Relaxed structures from a DFT study of gaseous GaMe2(OCH2CF3); name: dimethyl(2,2,2-trifluoroethoxo)gallium

They can include metastable forms and fragments. An ion may have rearranged or come apart. Learned potentials proposed many of the starting structures.

The neutral form of GaMe2(OCH2CF3) (4 C, 3 F, 1 Ga, 8 H and 1 O atoms, singlet), relaxed in ωB97X-D3(BJ):
17
pbc="F F F"
Ga 1.091 0.038 0.192
C 0.548 -0.576 1.969
H 1.39 -1.021 2.52
H 0.148 0.26 2.566
H -0.248 -1.333 1.884
C 2.747 -0.137 -0.821
H 2.778 0.599 -1.637
H 3.632 -0.004 -0.18
H 2.809 -1.144 -1.265
F -3.513 -0.16 -0.515
C -2.23 -0.132 -0.933
F -2.24 -0.104 -2.275
F -1.664 -1.312 -0.567
C -1.481 1.047 -0.323
O -0.144 1.034 -0.699
H -1.98 1.963 -0.686
H -1.642 0.983 0.77

The cation of GaMe2(OCH2CF3) (4 C, 3 F, 1 Ga, 8 H and 1 O atoms, charge +1, doublet), relaxed in ωB97X-D3(BJ):
17
pbc="F F F"
Ga 0.626 0.448 0.318
C 1.811 0.46 1.844
H 2.748 0.965 1.571
H 1.306 1.008 2.654
H 2.013 -0.576 2.15
C 1.685 -0.786 -1.24
H 0.922 -1.572 -1.313
H 1.693 -0.02 -2.025
H 2.636 -1.043 -0.762
F -3.208 -0.936 0.21
C -2.053 -0.564 -0.288
F -1.73 -1.33 -1.326
F -1.065 -0.883 0.704
C -1.93 0.928 -0.566
O -0.571 1.289 -0.672
H -2.451 1.142 -1.512
H -2.435 1.469 0.252

The anion of GaMe2(OCH2CF3) (4 C, 3 F, 1 Ga, 8 H and 1 O atoms, charge -1, doublet), relaxed in ωB97X-D3(BJ):
17
pbc="F F F"
Ga 1.048 0.159 0.985
C -0.307 1.473 1.74
H 0.163 2.093 2.524
H -0.66 2.146 0.936
H -1.186 0.979 2.186
C 2.704 1.017 0.219
H 2.414 1.777 -0.531
H 3.299 1.514 1.004
H 3.346 0.272 -0.28
F -2.858 -2.196 -1.529
C -1.611 -1.665 -1.706
F -1.746 -0.697 -2.641
F -0.862 -2.641 -2.264
C -1.05 -1.153 -0.386
O 0.205 -0.634 -0.547
H -1.804 -0.42 -0.018
H -1.095 -2.025 0.307

The neutral form of GaMe(OCH2CF3) (3 C, 3 F, 1 Ga, 5 H and 1 O atoms, doublet), relaxed in ωB97X-D3(BJ):
13
pbc="F F F"
Ga -0.664 1.351 -0.454
C 0.634 2.854 -0.344
H 0.148 3.834 -0.446
H 1.138 2.793 0.633
H 1.38 2.713 -1.141
F 0.924 -1.97 1.399
C -0.324 -1.902 0.906
F -1.005 -1.016 1.675
F -0.9 -3.109 1.081
C -0.353 -1.494 -0.562
O 0.196 -0.23 -0.743
H 0.232 -2.25 -1.115
H -1.407 -1.574 -0.888

The cation of GaMe(OCH2CF3) (3 C, 3 F, 1 Ga, 5 H and 1 O atoms, charge +1, singlet), relaxed in ωB97X-D3(BJ):
13
pbc="F F F"
Ga 0.782 -0.104 -0.708
C 2.069 -1.403 -1.235
H 2.736 -0.969 -1.992
H 2.645 -1.704 -0.347
H 1.54 -2.274 -1.648
F -2.414 -0.062 1.736
C -1.251 0.347 1.303
F -0.611 -0.824 0.718
F -0.458 0.668 2.31
C -1.31 1.392 0.195
O -0.103 1.386 -0.546
H -1.449 2.379 0.662
H -2.177 1.169 -0.447

The anion of GaMe(OCH2CF3) (3 C, 3 F, 1 Ga, 5 H and 1 O atoms, charge -1, singlet), relaxed in ωB97X-D3(BJ):
13
pbc="F F F"
Ga -0.032 -1.946 0.216
C -0.926 -1.845 2.079
H -1.296 -2.823 2.438
H -1.775 -1.136 2.047
H -0.199 -1.451 2.816
F -1.07 1.307 -1.905
C 0.152 1.68 -1.47
F -0.04 2.694 -0.594
F 0.789 2.232 -2.548
C 0.964 0.528 -0.888
O 0.357 -0.034 0.2
H 1.959 0.974 -0.657
H 1.117 -0.18 -1.735
